Relaxed surfaces of LuScO3 (R-3)

Miller indices refer to the conventional cell with roughly a = 5.4 Å, c = 14.4 Å. A slab's termination, or an adsorbate's site, needn't be the most stable one. Unless it was free, the lattice is the bulk crystal's, which may come from another functional.

A (01-12) slab (6 Lu, 18 O and 6 Sc atoms), relaxed in r2SCAN+rVV10:
30
Lattice="5.4641 0 0 0 5.7714 0 0 0 25.6033" pbc="T T F"
O 0.784 3.714 7.72
O 1.821 0.867 7.792
Lu 2.616 4.653 8.005
Sc 0.15 1.838 8.142
O 4.349 0.242 8.718
O 3.841 3.016 8.829
Sc 2.784 1.435 9.604
Lu 5.415 4.415 9.679
O 0.864 2.212 10.01
O 2.009 5.087 10.038
O 3.498 1.193 11.555
O 4.592 4.102 11.67
Lu 5.459 2.009 11.951
Sc 2.731 4.956 11.975
O 1.115 0.383 12.825
O 1.617 3.4 12.778
Sc 0.001 4.598 13.628
Lu 2.737 1.774 13.652
O 3.604 5.452 13.933
O 4.699 2.59 14.048
O 1.868 1.571 15.593
O 0.723 4.467 15.565
Lu 2.782 5.139 15.924
Sc 5.412 2.348 15.999
O 4.355 0.767 16.774
O 3.847 3.541 16.886
Sc 2.582 1.946 17.462
Lu 0.116 4.901 17.598
O 0.911 2.916 17.811
O 1.948 0.069 17.883

A (11-20) slab (8 Lu, 24 O and 8 Sc atoms), relaxed in r2SCAN+rVV10:
40
Lattice="5.7714 0 0 0.5982 7.9251 0 0 0 25.6619" pbc="T T F"
O 3.92 4.789 7.918
O 0.866 2.846 7.972
O 2.478 7.217 8.309
Lu 4.667 2.982 8.718
Lu 1.906 4.744 8.694
Sc 4.32 6.599 8.828
Sc 1.855 1.223 8.875
O 3.974 0.856 9.182
O 6.102 5.825 9.798
O 2.608 3.073 9.869
O 3.386 5.801 10.438
O 0.989 0.891 10.649
O 5.307 3.218 10.705
Lu 4.581 1.186 11.372
Lu 1.724 6.764 11.362
Sc 4.968 5.073 11.535
Sc 1.484 2.859 11.557
O 5.398 7.114 12.23
O 1.208 4.752 12.313
O 3.027 2.009 12.623
O 0.157 1.953 13.039
O 2.575 7.136 13.349
O 4.157 4.774 13.432
Sc 1.701 1.104 14.104
Sc 4.587 6.815 14.127
Lu 4.375 2.776 14.29
Lu 2.059 5.123 14.3
O 3.649 0.745 14.957
O 2.196 3.071 15.013
O 6.168 6.086 15.224
O 0.576 0.89 15.793
O 3.452 6.063 15.864
O 4.982 3.107 16.48
Sc 1.329 2.74 16.787
Sc 5.235 5.288 16.834
Lu 4.289 0.981 16.944
Lu 1.877 7.144 16.968
O 1.305 4.671 17.353
O 2.319 1.117 17.69
O 5.635 7.099 17.743

A (0001) slab (6 Lu, 18 O and 6 Sc atoms), relaxed in r2SCAN+rVV10:
30
Lattice="5.4641 0 0 -2.732 4.732 0 0 0 29.153" pbc="T T F"
Sc 0 0 8.04
O 3.624 0.108 8.512
O 1.014 1.54 8.512
O 3.559 3.084 8.512
Lu 0 3.155 9.441
Lu 2.732 1.577 9.96
O -0.793 1.703 10.991
O 1.653 3.194 10.991
O -0.861 4.567 10.991
Sc 0 0 11.897
Sc 0 3.155 12.475
O 0.727 1.44 13.358
O -1.848 3.383 13.358
O 1.121 4.641 13.358
Lu 2.732 1.577 14.149
Lu 0 0 15.004
O 2.005 0.137 15.795
O 4.343 1.668 15.795
O 1.848 2.927 15.795
Sc 0 3.155 16.678
Sc 2.732 1.577 17.256
O 0.861 1.742 18.162
O -1.653 3.115 18.162
O 0.793 4.606 18.162
Lu 0 0 19.193
Lu 0 3.155 19.712
O 1.718 0.038 20.641
O 4.572 1.469 20.641
O 1.906 3.225 20.641
Sc 2.732 1.577 21.113

A (02-21) slab (10 Lu, 30 O and 10 Sc atoms), relaxed in r2SCAN+rVV10:
50
Lattice="5.4641 0 0 -2.732 9.7936 0 0 0 26.2636" pbc="T T F"
O 3.675 0.755 7.502
O -2.143 8.501 7.8
Lu -0.103 8.822 8.058
O 0.619 2.473 8.304
Sc 2.564 2.161 8.354
O -0.832 5.824 8.903
Lu 5.328 0.413 9.005
Sc 2.921 6.871 9.037
O 1.231 8.103 9.449
O 2.014 0.545 9.469
Lu 0.004 3.948 9.73
O 3.522 2.948 9.896
O 1.709 5.436 10.03
O -1.648 7.812 10.514
Sc 0.111 6.812 10.608
O 4.67 0.547 11.098
Sc 2.741 1.275 11.3
O 1.151 2.782 11.343
Lu 2.745 4.367 11.599
O -0.668 5.115 11.668
Lu 2.724 8.527 12.185
O 0.862 7.431 12.416
O 1.632 0.242 12.617
Sc 0.013 1.774 12.727
O 3.573 2.59 12.741
O 1.891 4.917 13.522
Sc -0.013 5.733 13.537
O -1.632 7.265 13.647
O 4.602 0.076 13.848
Lu 0.008 8.774 14.078
O 0.668 2.392 14.595
Lu 2.719 3.14 14.665
O -1.151 4.725 14.921
Sc 2.723 6.232 14.963
O 0.795 6.96 15.165
Sc -0.111 0.695 15.656
O -1.084 9.489 15.749
O 3.755 2.071 16.233
O 1.942 4.559 16.368
Lu -0.004 3.56 16.534
O 3.45 6.962 16.795
O 1.501 9.198 16.815
Sc 2.543 0.636 17.227
Lu 0.136 7.094 17.259
O 0.832 1.683 17.361
Sc 2.9 5.346 17.91
O -0.619 5.034 17.96
Lu 2.835 8.479 18.206
O -0.589 8.8 18.463
O 1.789 6.752 18.762
